Relaxed structures: amorphous SiO2/HfO2 with an oxide layer of 75% Ti and 25% Po

Each slab has the added oxide between SiO2 below and HfO2 above. Learned potentials melted, quenched and relaxed it. DFT then relaxed only its middle, for up to 12 steps.

A slab (Hf24O112Po2Si24Ti6), relaxed in r2SCAN:
168
Lattice="10.5 0 0 0 10.5 0 0 0 29" pbc="T T F"
O 3.967 4.629 5.154
O 3.258 1.998 5.389
O 1.226 3.705 5.445
O 4.621 7.228 5.487
Si 2.859 3.557 5.749
O 6.643 5.344 5.817
Si 5.016 5.669 5.901
O 9.648 1.973 6.217
O 9.304 4.615 6.197
O 6.356 9.007 6.151
O 3.869 9.921 6.206
O 8.404 7.239 6.255
Si 10.417 3.417 6.428
Si 4.815 8.59 6.421
O 8.76 9.915 6.378
Si 3.644 0.997 6.636
Si 8.084 5.656 6.582
Si 7.81 8.662 6.783
Si 8.967 0.831 7.166
O 5.014 1.647 7.224
O 2.965 3.715 7.36
O 4.716 5.544 7.479
O 7.546 1.38 7.724
O 2.458 1.23 7.778
O 0.539 3.223 7.946
O 4.599 8.04 7.95
O 2.336 6.853 8.134
O 8.011 5.58 8.21
Si 2.073 2.758 8.312
Si 6.07 1.26 8.371
Si 3.93 6.607 8.376
O 7.625 8.585 8.416
O 9.85 0.458 8.46
O 5.637 10.237 8.74
O 10.43 6.488 8.934
O 0.984 8.976 9.026
Si 1.228 7.413 9.171
Si 9.015 5.894 9.508
Si 6.567 9.177 9.529
O 5.645 2.17 9.637
O 2.953 3.083 9.649
Si 0.311 10.311 9.599
O 4.145 6.225 9.925
O 1.437 0.827 10.076
Si 4.268 2.512 10.436
O 5.72 8.167 10.444
O 8.253 6.903 10.54
O 9.466 4.725 10.584
O 1.838 7.386 10.676
O 7.28 10.117 10.662
O 0.757 2.962 10.868
O 10.081 9.791 10.993
Si 4.907 6.963 11.132
O 3.516 1.332 11.303
Si 1.809 1.764 11.428
O 4.757 3.563 11.54
Si 0.092 4.18 11.639
O 5.882 5.916 11.837
O 1.337 5.182 12.105
Si 8.502 7.058 12.15
Si 7.418 9.945 12.255
O 10.063 7.173 12.409
O 3.953 7.503 12.362
O 0.814 1.017 12.541
Si 10.143 10.437 12.487
Po 1.528 7.111 12.591
O 7.793 8.428 12.617
O 8.591 0.512 12.697
O 2.335 2.759 12.769
O 10.073 3.696 13.138
O 7.997 5.854 13.135
O 6.108 10.261 13.166
Hf 4.285 3.04 13.353
Si 6.388 5.67 13.362
O 10.438 9.537 13.783
O 6.024 4.162 13.863
O 3.196 9.471 13.988
Ti 4.344 8.025 14.207
O 5.811 6.876 14.276
Po 8.185 2.735 14.384
Hf 1.164 3.072 14.415
O 3.128 4.226 14.4
O 4.54 1.361 14.521
Si 5.806 0.336 14.674
O 9.9 1.726 14.967
O 3.165 6.946 15.015
O 7.061 1.197 15.196
O 1.934 1.476 15.252
Ti 2.979 0.077 15.449
Ti 10.228 10.346 15.507
O 5.166 9.606 15.594
Ti 3.166 5.307 15.919
O 8.755 9.491 15.907
O 8.375 3.871 16.008
O 1.343 4.286 16.023
O 1.442 9.53 15.965
O 4.804 4.838 16.552
O 3.387 0.308 17.366
O 2.466 5.861 17.543
O 10.252 0.167 17.559
O 6.766 0.076 17.74
O 6.672 8.076 17.748
O 6.646 2.806 17.761
O 10.174 2.824 17.784
O 3.272 8.306 17.845
Ti 8.475 3.854 17.876
O 10.293 8.154 17.859
Hf 8.441 9.336 17.915
O 3.27 3.242 17.988
Hf 1.484 9.379 18.005
Hf 5.035 9.453 17.96
Hf 1.273 4.19 18.137
Ti 5.258 4.067 18.153
O 9.801 5.226 18.25
O 7.136 5.115 18.433
Hf 10.229 1.443 19.236
Hf 3.259 1.625 19.193
O 4.813 5.601 19.223
Hf 3.146 6.794 19.246
Hf 6.748 1.434 19.262
Hf 6.566 6.819 19.281
Hf 10.321 6.816 19.325
O 4.91 0.35 19.427
O 1.574 0.372 19.353
O 8.542 0.227 19.476
O 1.412 2.824 19.731
O 8.449 2.827 19.651
O 5.041 2.852 19.746
O 1.458 5.57 19.683
O 8.438 7.804 19.67
O 1.488 8.123 19.738
O 4.963 8.125 19.721
O 3.214 1.681 21.396
O 6.711 1.683 21.394
O 10.21 1.681 21.391
O 3.214 6.931 21.394
O 6.707 6.932 21.396
O 10.212 6.93 21.392
O 3.215 4.208 21.587
O 6.709 4.209 21.588
O 10.214 4.206 21.587
O 3.215 9.458 21.588
O 6.71 9.46 21.586
O 10.212 9.458 21.587
Hf 1.464 3.092 21.875
Hf 4.962 3.091 21.879
Hf 8.461 3.092 21.876
Hf 1.462 8.344 21.873
Hf 4.962 8.341 21.877
Hf 8.461 8.343 21.876
Hf 3.215 0.427 22.979
Hf 6.713 0.428 22.978
Hf 10.213 0.43 22.976
Hf 3.214 5.678 22.978
Hf 6.711 5.677 22.98
Hf 10.213 5.678 22.975
O 1.458 1.724 23.348
O 1.459 6.972 23.345
O 8.464 6.969 23.346
O 4.966 1.722 23.354
O 8.464 1.722 23.351
O 1.465 4.53 23.402
O 4.96 4.527 23.409
O 8.462 4.528 23.402
O 4.962 6.971 23.352
O 1.465 9.782 23.4
O 4.963 9.779 23.405
O 8.461 9.78 23.402

A slab (Hf24O112Po2Si24Ti6), relaxed in r2SCAN:
168
Lattice="10.5 0 0 0 10.5 0 0 0 29" pbc="T T F"
O 2.502 4.258 5.012
O 5.231 5.897 5.234
O 10.445 3.09 5.431
Si 3.899 4.96 5.662
O 7.493 2.953 5.856
O 7.966 6.501 5.891
Si 1.437 3.488 6.025
O 4.702 3.563 5.989
Si 9.06 3.06 6.371
Si 6.396 6.218 6.378
O 0.376 6.528 6.404
O 3.147 6.063 6.635
O 2.119 2.193 6.689
Si 6.14 3.351 6.739
Si 9.309 6.097 6.774
O 9.16 4.525 7.016
O 5.918 7.503 7.234
O 6.425 4.864 7.316
Si 1.668 5.991 7.325
O 9.197 1.808 7.404
O 1.319 4.409 7.385
O 5.834 2.175 7.808
O 5.696 10.062 7.973
O 3.481 0.656 8.054
Si 2.323 1.757 8.242
O 9.209 6.753 8.222
Si 6.169 8.598 8.394
Si 5.029 0.92 8.473
O 7.749 8.847 8.585
O 0.892 1.212 8.764
O 1.892 6.64 8.804
Si 9.854 1.72 8.887
Si 8.65 7.739 9.328
O 2.98 2.762 9.389
O 5.454 7.973 9.666
O 9.14 0.567 9.775
O 9.654 3.032 9.768
O 5.116 1.346 10.045
O 9.736 8.634 10.062
O 7.836 6.782 10.354
Si 2.033 6.877 10.422
Si 4.009 2.442 10.635
O 3.167 7.991 10.746
Si 9.807 10.041 10.831
O 2.305 5.435 11.131
Si 4.766 7.91 11.13
O 4.731 3.786 11.19
O 0.836 10.358 11.222
Si 9.035 3.102 11.292
O 0.756 7.358 11.307
O 9.221 4.713 11.442
O 7.63 2.361 11.527
Si 8.183 5.909 11.665
O 3.353 1.514 11.783
O 4.897 6.415 11.782
O 5.401 9.141 11.954
Po 6.742 0.41 12.209
Si 5.338 4.916 12.223
O 8.863 10.068 12.183
O 6.93 5.125 12.251
Ti 2.166 0.254 12.39
O 10.022 2.44 12.399
Si 1.978 5.136 12.693
O 8.898 6.972 12.666
Si 0.005 7.199 12.73
O 1.854 3.545 12.813
O 0.642 5.834 13.328
O 2.7 9.386 13.368
Si 0.697 2.63 13.464
O 3.127 5.701 13.638
O 1.278 1.143 13.726
O 5.122 4.256 13.713
O 0.162 8.522 13.655
O 5.88 1.663 13.89
O 7.263 10.104 14.008
Ti 9.152 9.658 14.36
Si 5.166 2.957 14.656
O 4.718 7.58 14.75
O 0.222 3.362 14.822
Ti 1.802 9.139 14.99
O 8.905 0.793 15.328
O 3.739 2.467 15.257
Ti 3.486 6.337 15.3
O 8.421 8.304 15.441
Hf 6.993 1.028 15.659
O 2.177 7.551 15.716
O 0.185 9.796 15.683
O 6.201 3.039 15.931
Si 0.567 4.403 15.986
O 2.785 10.302 16.012
O 9.936 5.578 16.118
O 2.105 4.88 16.214
Hf 5.919 7.788 16.223
O 6.069 9.867 16.258
O 4.758 5.825 16.599
O 7.212 6.245 16.64
Ti 3.251 1.357 16.683
Ti 8.92 6.994 16.681
O 0.351 3.61 17.411
O 10.306 7.99 17.588
Po 9.752 10.067 17.646
O 7.402 1.026 17.738
O 4.526 0.855 17.902
O 2.038 1.962 17.903
Hf 5.964 4.667 17.886
O 4.844 8.329 17.879
O 4.286 3.478 18.067
O 7.799 3.717 18.131
O 7.687 8.72 18.073
Hf 2.404 4.349 18.314
Hf 6.038 10.047 18.38
Hf 9.615 4.566 18.611
O 8.768 6.313 18.593
O 0.951 9.915 18.778
O 0.834 5.719 19.037
O 3.445 5.822 18.997
O 9.572 1.073 19.333
O 6.137 6.175 19.286
Hf 7.758 2.13 19.53
Hf 0.783 7.74 19.472
Hf 4.355 7.378 19.617
Hf 1.235 1.332 19.743
Hf 4.378 2.042 19.662
Hf 7.681 7.514 19.704
O 6.116 0.879 19.931
O 6.032 3.412 20.022
O 2.449 3.265 20.064
O 2.599 8.303 20.081
O 6.029 8.707 20.132
O 2.943 0.657 20.174
O 9.452 3.483 20.182
O 9.525 8.454 20.17
O 0.821 2.174 21.767
O 4.318 2.174 21.767
O 7.821 2.177 21.766
O 0.822 7.425 21.768
O 4.32 7.425 21.77
O 7.823 7.426 21.769
O 0.827 4.702 21.963
O 4.325 4.701 21.963
O 7.826 4.703 21.96
O 0.825 9.95 21.962
O 4.324 9.95 21.963
O 7.825 9.952 21.96
Hf 2.575 3.586 22.253
Hf 6.075 3.588 22.25
Hf 9.575 3.588 22.25
Hf 2.574 8.837 22.254
Hf 6.074 8.838 22.252
Hf 9.574 8.838 22.253
Hf 7.826 0.924 23.349
Hf 0.825 0.923 23.351
Hf 4.325 0.923 23.351
Hf 0.827 6.173 23.353
Hf 4.327 6.171 23.353
Hf 7.827 6.173 23.352
O 2.571 2.216 23.726
O 6.072 2.217 23.722
O 9.572 2.217 23.722
O 2.572 7.466 23.728
O 6.073 7.467 23.724
O 9.575 7.467 23.726
O 2.578 5.024 23.778
O 6.078 5.026 23.776
O 9.576 5.026 23.776
O 2.576 10.275 23.777
O 6.077 10.276 23.776
O 9.575 10.276 23.776

A slab (Hf24O112Po2Si24Ti6), relaxed in r2SCAN:
168
Lattice="10.5 0 0 0 10.5 0 0 0 29" pbc="T T F"
O 4.016 4.548 5.348
O 9.2 5.596 5.42
O 5.059 8.904 5.429
O 1.372 5.433 5.467
O 3.246 7.139 5.527
O 6.581 5.103 5.554
O 7.426 7.683 5.593
O 5.934 2.507 5.712
O 7.062 10.428 5.666
O 8.515 2.015 5.815
O 2.529 9.743 5.806
Si 2.9 5.617 5.935
O 0.161 3.307 5.988
Si 5.436 4.038 6.019
Si 7.759 6.128 6.002
O 0.315 0.647 6.118
Si 0.003 4.905 6.141
Si 3.629 8.592 6.099
Si 6.535 8.962 6.095
Si 7.073 1.446 6.245
Si 9.963 1.967 6.518
Si 1.467 10.311 6.891
O 5.168 4.098 7.635
O 2.956 5.472 7.561
O 7.894 6.068 7.613
O 0.84 8.974 7.609
O 10.377 5.223 7.74
O 3.792 8.636 7.735
O 6.391 8.9 7.734
O 7.075 1.338 7.864
O 2.117 0.875 7.965
O 9.82 1.981 8.138
O 5.305 6.587 8.094
O 4.625 1.343 8.443
Si 4.356 5.309 8.359
Si 5.158 8.145 8.476
Si 9.157 5.873 8.593
O 9.663 7.345 9.043
Si 3.187 1.194 9.136
Si 6.093 1.598 9.125
Si 0.172 8.666 9.079
O 9.82 10.025 9.346
Si 9.931 1.133 9.527
O 6.532 3.031 9.805
O 8.594 4.872 9.755
O 2.948 2.604 9.914
O 4.078 5.221 9.944
O 5.173 8.542 10.018
O 3.397 10.494 10.212
O 6.055 0.493 10.322
O 0.778 1.508 10.306
O 1.162 8.248 10.284
O 8.791 1.54 10.588
Si 7.418 4.117 10.632
Si 4.844 9.97 10.738
Si 1.717 2.664 10.982
O 1.03 4.101 11.114
Po 0.817 6.237 11.114
O 6.385 5.254 11.217
Si 4.764 5.523 11.397
O 9.412 6.606 11.787
O 8.111 3.499 11.976
O 4.489 6.99 12.011
Si 8.739 2.002 12.15
O 4.797 9.817 12.328
O 2.133 2.03 12.415
O 3.985 4.72 12.59
O 7.737 0.961 12.881
O 1.531 6.665 12.935
O 10.105 1.969 13.038
Po 8.006 7.073 13.125
O 0.967 10.248 13.357
Si 1.093 1.363 13.465
Ti 3.611 6.274 13.611
O 9.153 8.702 13.671
Ti 4.539 9.33 14.032
O 3.034 8.273 14.056
Hf 0.961 8.446 14.082
Ti 8.006 10.235 14.174
O 8.836 6.043 14.515
O 5.348 6.623 14.512
O 6.449 9.321 14.463
O 4.326 0.374 14.912
O 1.658 1.653 14.949
O 2.934 5.53 15.151
O 7.876 0.562 15.681
O 0.587 8.478 15.911
O 3.829 3.241 16.123
Si 5.472 6.931 16.114
Ti 2.988 1.637 16.235
O 4.627 8.351 16.236
Hf 5.927 0.209 16.332
O 10.401 4.419 16.392
Si 3.418 4.773 16.496
Hf 8.824 5.553 16.494
O 7.349 4.312 16.594
O 6.93 7.154 16.774
O 4.748 5.686 17.004
O 4.121 0.447 17.371
O 6.166 1.813 17.48
O 1.922 2.089 17.606
O 2.327 4.758 17.7
O 9.324 7.169 17.785
O 9.307 2.149 17.874
O 2.228 7.453 17.914
O 9.142 9.687 17.875
O 1.979 9.959 17.895
Hf 0.476 8.568 18.037
Hf 3.713 8.846 18.044
O 6.139 9.571 17.972
Hf 0.428 3.474 18.085
Hf 7.575 3.117 18.175
Ti 7.738 8.513 18.387
O 9.111 4.691 18.523
O 4.299 7.29 19.262
Hf 9.277 0.669 19.388
Hf 2.2 0.892 19.409
Hf 5.476 0.867 19.371
Hf 5.668 5.834 19.445
Hf 2.361 5.993 19.37
O 7.557 6.94 19.515
Ti 9.417 6.171 19.552
O 7.434 1.602 19.652
O 0.481 1.91 19.684
O 3.92 1.953 19.662
O 6.933 4.283 19.709
O 0.465 7.152 19.657
O 0.711 4.662 19.772
O 0.415 9.817 19.826
O 3.962 9.874 19.813
O 3.997 4.788 19.856
O 7.73 9.536 19.895
O 2.228 0.464 21.494
O 5.731 0.463 21.491
O 9.228 0.464 21.496
O 2.229 5.712 21.482
O 5.731 5.713 21.481
O 9.23 5.712 21.48
O 2.23 3.183 21.681
O 5.727 3.184 21.682
O 9.228 3.185 21.682
O 2.229 8.438 21.686
O 5.728 8.437 21.685
O 9.229 8.437 21.686
Hf 0.479 4.298 21.963
Hf 3.979 4.297 21.965
Hf 7.478 4.299 21.963
Hf 3.98 9.55 21.976
Hf 0.479 9.552 21.978
Hf 7.479 9.551 21.977
Hf 2.229 1.715 23.076
Hf 5.728 1.712 23.075
Hf 9.227 1.716 23.077
Hf 2.229 6.96 23.068
Hf 5.728 6.96 23.068
Hf 9.228 6.958 23.068
O 3.983 0.416 23.45
O 0.478 5.664 23.438
O 3.98 5.663 23.438
O 7.481 5.665 23.438
O 0.48 0.418 23.453
O 7.477 0.417 23.452
O 0.479 2.86 23.493
O 3.977 2.858 23.496
O 7.477 2.86 23.494
O 0.479 8.104 23.497
O 3.977 8.104 23.498
O 7.477 8.105 23.497

A slab (Hf24O112Po2Si24Ti6), relaxed in r2SCAN:
168
Lattice="10.5 0 0 0 10.5 0 0 0 29" pbc="T T F"
O 6.726 3.791 5.149
O 4.233 2.712 5.219
O 1.91 1.123 5.609
O 9.252 4.657 5.645
Si 5.255 3.833 5.834
O 4.84 5.424 5.813
O 0.233 6.815 5.962
O 0.331 9.541 5.984
Si 3.357 1.663 6.135
Si 7.985 3.82 6.177
O 4.16 0.255 6.363
O 8.543 8.26 6.438
O 8.288 2.269 6.496
Si 10.364 5.351 6.601
Si 10.164 8.204 6.597
Si 1.011 0.326 6.71
O 1.026 4.237 6.744
O 6.202 9.382 6.837
O 4.175 7.852 6.969
Si 4.406 6.244 7.179
Si 4.647 9.438 7.216
O 10.489 1.35 7.415
O 2.946 2.609 7.416
O 5.408 3.419 7.431
Si 7.622 9.087 7.491
O 7.623 4.59 7.567
O 3.037 5.492 7.569
Si 8.918 1.454 7.734
Si 2.288 4.052 7.745
O 8.337 10.475 7.827
O 1.908 10.267 7.934
O 9.9 5.67 8.133
O 10.433 8.205 8.211
Si 6.268 4.406 8.42
O 5.475 5.844 8.387
O 4.267 9.809 8.757
O 7.386 8.302 8.876
O 8.599 2.178 9.131
Si 10.288 6.881 9.139
Si 2.778 10.206 9.316
O 2.093 4.166 9.41
O 1.361 6.694 9.393
O 6.577 3.646 9.836
O 2.454 1.041 10.206
Si 2.03 5.557 10.284
Si 7.861 2.751 10.431
Si 6.898 7.983 10.431
O 2.675 8.958 10.365
O 9.418 6.85 10.455
O 5.291 8.281 10.678
O 3.393 6.343 10.767
O 8.907 3.822 11.078
O 6.947 6.451 11.075
Si 3.752 7.921 11.056
O 7.771 9.067 11.293
O 7.6 1.471 11.418
O 0.932 5.449 11.523
Si 2.233 1.751 11.686
O 0.655 8.128 11.732
O 3.416 2.882 11.828
Si 10.394 6.748 11.775
O 0.808 2.349 12.214
O 5.153 4.837 12.359
Ti 8.305 10.451 12.359
Si 6.508 5.741 12.492
O 3.537 8.31 12.64
O 2.342 0.561 12.809
Si 3.961 3.932 12.94
O 10.105 10.27 12.919
Po 9.459 4.21 12.973
O 9.504 6.33 13.018
Hf 1.634 9.12 13.047
O 7.482 4.632 13.19
O 2.783 4.886 13.549
O 6.258 6.992 13.531
O 8.98 2.109 13.699
O 7.363 9.856 13.787
Hf 0.408 1.324 14.066
Po 5.583 8.786 14.072
O 1.342 7.643 14.287
O 4.217 3.116 14.354
O 1.36 2.881 15.023
O 1.517 10.248 14.996
Ti 2.541 4.186 15.228
O 6.258 1.226 15.391
Hf 8.031 2.254 15.495
O 9.166 3.957 15.801
Si 1.408 7.266 15.822
O 9.622 0.946 15.902
Ti 5.199 2.567 15.931
O 5.339 8.052 15.901
O 6.504 3.666 15.972
O 1.844 5.726 16.008
Si 2.208 9.951 16.412
O 2.589 8.315 16.484
O 0.056 7.722 16.594
O 3.551 0.304 16.719
O 3.753 3.882 16.781
O 8.17 2.246 17.619
O 1.097 10.197 17.613
Hf 9.366 4.178 17.703
O 8.305 6.127 17.689
Hf 4.696 7.815 17.802
Hf 9.63 0.722 17.914
O 5.342 2.061 17.939
O 5.642 5.957 17.858
O 0.255 2.562 17.972
O 5.881 9.559 18.018
O 0.177 5.718 18.134
Ti 9.556 7.405 18.107
O 8.907 9.27 18.084
Ti 4.288 4.692 18.338
Ti 4.494 0.418 18.44
O 3.284 6.337 18.503
O 3.513 9.105 18.887
Hf 6.887 2.351 19.32
O 2.807 4.05 19.344
O 8.027 4.112 19.329
O 2.921 0.971 19.38
Hf 7.033 5.946 19.38
O 8.139 0.722 19.529
Hf 1.532 2.481 19.489
Hf 1.578 5.781 19.477
Hf 7.279 9.347 19.475
Hf 1.728 9.619 19.488
O 0.71 7.772 19.685
O 5.517 4.209 19.801
O 8.315 7.537 19.751
O 5.727 7.666 19.799
O 0.357 0.674 19.889
O 5.615 0.67 19.986
O 0.383 4.15 20.037
O 1.55 2.442 21.564
O 6.8 2.444 21.564
O 1.548 5.932 21.566
O 6.799 5.934 21.566
O 1.546 9.433 21.562
O 6.796 9.438 21.56
O 4.272 2.434 21.764
O 9.521 2.436 21.758
O 4.27 5.932 21.765
O 9.52 5.935 21.762
O 4.268 9.43 21.758
O 9.519 9.436 21.752
Hf 0.134 0.686 22.044
Hf 5.381 0.682 22.046
Hf 0.136 4.185 22.048
Hf 0.133 7.685 22.045
Hf 5.382 7.682 22.048
Hf 5.387 4.184 22.052
Hf 8.048 2.434 23.148
Hf 2.795 9.428 23.149
Hf 8.047 9.434 23.144
Hf 2.798 2.432 23.151
Hf 2.796 5.93 23.153
Hf 8.048 5.935 23.151
O 1.5 0.686 23.518
O 6.751 0.688 23.517
O 1.503 4.185 23.526
O 6.754 4.188 23.527
O 1.499 7.682 23.521
O 6.752 7.689 23.519
O 3.94 0.677 23.571
O 9.192 0.682 23.569
O 3.946 4.18 23.578
O 9.195 4.183 23.572
O 3.941 7.682 23.576
O 9.192 7.688 23.57

A slab (Hf24O112Po2Si24Ti6), relaxed in r2SCAN:
168
Lattice="10.5 0 0 0 10.5 0 0 0 30" pbc="T T F"
O 2.177 1.953 5.344
O 4.917 3.121 5.606
O 10.025 1.533 5.762
O 7.594 2.522 5.858
O 1.139 9.95 5.864
O 7.888 10.375 5.991
Si 1.027 1.058 6.122
Si 3.613 2.255 6.117
O 4.228 0.771 6.291
Si 8.544 1.323 6.407
Si 6.32 3.353 6.443
O 7.317 7.693 6.388
O 6.665 4.953 6.45
O 0.892 7.412 6.603
O 9.104 5.886 6.724
O 3.289 8.769 6.742
O 0.946 4.78 6.945
Si 1.653 8.799 6.911
Si 7.544 6.204 7.031
Si 7.343 9.203 6.991
Si 0.102 6.146 7.252
Si 4.272 9.977 7.261
O 3.107 3.1 7.417
O 5.803 9.532 7.383
O 1.308 1.248 7.728
O 6.145 2.661 7.921
Si 2.081 4.221 7.952
O 8.712 1.345 8.051
O 3.034 5.487 8.308
O 8.376 9.32 8.271
O 1.35 9.315 8.453
O 3.615 0.023 8.646
O 7.179 6.339 8.61
Si 2.012 0.276 8.839
O 10.498 6.438 8.832
Si 8.544 0.18 9.175
O 1.427 3.642 9.347
Si 6.289 2.234 9.453
O 4.859 6.539 9.731
O 7.117 0.85 9.76
Si 3.355 6.076 9.784
Si 6.445 6.679 9.979
O 2.201 7.17 10.107
O 4.844 2.03 10.163
O 6.854 3.539 10.201
O 1.87 0.813 10.33
Si 0.628 6.744 10.27
O 9.451 0.018 10.516
O 6.63 8.19 10.485
Si 1.594 4.19 10.872
O 3.108 4.888 10.893
O 0.504 5.349 11.088
O 5.015 9.99 11.148
O 10.296 7.746 11.186
O 6.933 5.827 11.255
Si 6.64 4.293 11.627
Ti 4.894 1.133 11.716
Si 5.701 8.659 11.732
Si 1.998 0.715 11.944
Si 9.672 0.168 12.167
O 1.633 3.356 12.216
O 4.427 7.787 12.259
O 5.213 4.127 12.393
O 2.491 9.784 12.434
O 0.522 1.003 12.47
O 3.265 1.658 12.485
O 7.851 3.677 12.508
O 8.543 1.073 12.847
Si 0.033 7.831 12.812
O 6.13 1.651 12.883
O 6.727 8.942 12.97
O 9.82 9.285 13.009
O 1.617 7.608 13.111
Hf 3.433 3.711 13.216
Si 7.575 2.284 13.278
Ti 3.193 8.462 13.495
O 9.915 6.618 13.732
O 4.467 10.07 14.1
O 2.357 5.1 14.198
Ti 6.053 9.076 14.629
O 7.6 2.679 14.811
Po 0.43 5.131 14.8
O 4.926 7.667 14.816
O 3.909 2.818 14.973
O 2.535 8.187 15.475
O 2.201 0.604 15.609
O 10.086 1.347 15.611
Hf 4.245 0.831 15.684
O 6.434 0.361 15.775
O 10.007 8.544 15.818
O 7.315 8.408 15.922
O 1.468 3.118 16.221
Si 1.039 1.548 16.274
Hf 8.237 1.512 16.256
O 0.918 6.073 16.471
O 4.232 5.371 16.557
O 8.524 5.792 16.649
Hf 4.069 7.314 16.643
Ti 8.748 7.595 16.847
O 4.494 9.641 16.828
Hf 3.312 3.719 16.94
Po 1.188 8.88 16.879
O 4.283 2.003 17.519
Hf 6.441 9.505 17.573
O 8.164 2.892 17.662
O 8.185 0.177 17.757
O 0.976 0.931 17.784
O 5.46 7.679 18.021
Ti 8.278 4.665 18.105
O 2.531 7.535 18.164
O 10.313 7.678 18.209
O 2.283 4.639 18.418
Ti 1.001 5.843 18.526
O 7.847 8.084 18.455
O 9.936 4.939 18.822
O 6.746 5.237 18.892
O 6.075 10.351 19.312
Hf 4.573 1.239 19.544
Hf 8.02 1.072 19.648
Hf 6.383 6.987 19.679
O 3.297 10.081 19.737
Hf 1.229 0.86 19.772
O 2.756 2.229 19.828
O 6.333 2.329 19.839
O 9.897 1.913 19.884
O 0.931 9.33 20.146
Hf 2.762 8.176 20.185
Hf 9.626 8.207 20.17
O 1.178 6.663 20.321
O 4.474 6.872 20.428
O 8.64 9.816 20.358
O 8.222 6.717 20.521
O 4.587 4.096 21.345
O 8.12 4.082 21.328
O 1.082 4.069 21.382
O 4.572 1.547 21.583
O 1.13 1.559 21.666
O 8.037 1.623 21.657
Hf 2.839 3.108 21.812
Hf 6.355 3.108 21.81
Hf 9.838 3.067 21.798
O 2.829 7.51 22.201
O 6.331 7.509 22.196
O 9.843 7.506 22.2
Hf 1.101 5.972 22.4
Hf 4.601 5.976 22.398
Hf 8.105 5.973 22.398
O 2.85 4.987 22.897
O 6.351 4.989 22.895
O 9.849 4.983 22.905
O 2.834 10.08 22.878
O 6.339 10.082 22.866
O 9.834 10.076 22.881
Hf 1.08 0.679 23.425
Hf 4.581 0.681 23.415
Hf 8.082 0.681 23.427
O 2.839 2.017 23.58
O 6.338 2.017 23.582
O 9.841 2.013 23.598
Hf 2.837 8.412 24.007
Hf 6.337 8.417 24.002
Hf 9.84 8.409 24.008
O 1.091 7.158 24.145
O 4.59 7.162 24.139
O 8.091 7.164 24.136
O 1.086 9.599 24.727
O 4.593 9.603 24.718
O 8.08 9.602 24.727
